Relaxed structures: P42/mnm TaO2(110) on P42/mnm GeO2(100)

3 cells of TaO2(110) on 5 of GeO2(100), with [001] along [001]; the film is strained by +4.8% and +0.8% in the plane and −0.4% along its normal. The learned potential PET-MAD placed the film on the substrate, for up to three pairs of terminations. DFT then relaxed up to 6 Å on each side of the interface, with the rest of the substrate held and the rest of the film rigid, and the same atoms of each slab alone.

The strained slab of P42/mnm TaO2(110) alone (48 O and 24 Ta atoms), relaxed in r2SCAN+rVV10:
72
Lattice="2.8753 0 0 0 21.9978 0 0 0 26.88" pbc="T T F"
O 0 21.674 6.864
O 0 14.477 6.978
O 0 8.123 7.385
O 1.438 4.123 7.482
O 1.438 10.398 7.738
O 1.438 16.702 7.911
O 1.438 19.568 7.98
O 1.438 1.685 8.143
Ta 1.438 21.583 8.081
Ta 0 3.122 8.247
Ta 1.437 14.647 8.191
Ta 0 18.125 8.34
Ta 1.438 8.548 8.583
O 1.438 12.722 8.679
Ta 0 11.201 8.904
O 0 14.984 9.612
O 0 21.669 9.556
O 0 7.535 9.775
O 0 3.525 10.095
O 0 18.191 10.236
O 0 11.657 10.829
O 1.438 1.448 11.587
O 1.438 5.579 11.622
O 1.438 13.654 11.574
Ta 0 21.922 11.632
Ta 1.438 3.496 11.68
Ta 0.001 7.073 11.668
Ta 1.438 10.535 11.653
Ta 0 14.86 11.681
O 1.438 16.292 11.748
Ta 1.438 18.413 11.732
O 1.438 20.39 11.676
O 1.438 8.571 11.855
O 0 3.529 13.146
O 0 10.861 13.146
O 0 18.194 13.146
O 0 7.191 13.664
O 0 14.524 13.664
O 0 21.856 13.664
Ta 1.439 7.192 15.102
Ta 1.439 14.525 15.102
Ta 1.439 21.858 15.102
O 1.438 1.944 15.196
Ta 0 3.527 15.164
O 1.435 5.111 15.198
O 1.438 9.276 15.196
Ta 0 10.86 15.164
O 1.435 12.443 15.198
O 1.438 16.609 15.196
Ta 0 18.192 15.164
O 1.435 19.776 15.198
O 2.875 7.195 16.633
O 2.875 14.527 16.633
O 2.875 21.86 16.633
O 0.002 3.523 17.277
O 0.002 10.856 17.277
O 0.002 18.189 17.277
Ta 0.011 7.193 18.482
Ta 0.011 14.525 18.482
Ta 0.011 21.858 18.482
Ta 1.442 3.525 18.744
Ta 1.442 10.858 18.744
Ta 1.442 18.19 18.744
O 1.44 1.35 18.84
O 1.442 5.699 18.83
O 1.44 8.683 18.84
O 1.442 13.032 18.83
O 1.44 16.016 18.84
O 1.442 20.364 18.83
O 0.003 3.535 19.987
O 0.003 10.867 19.987
O 0.003 18.2 19.987
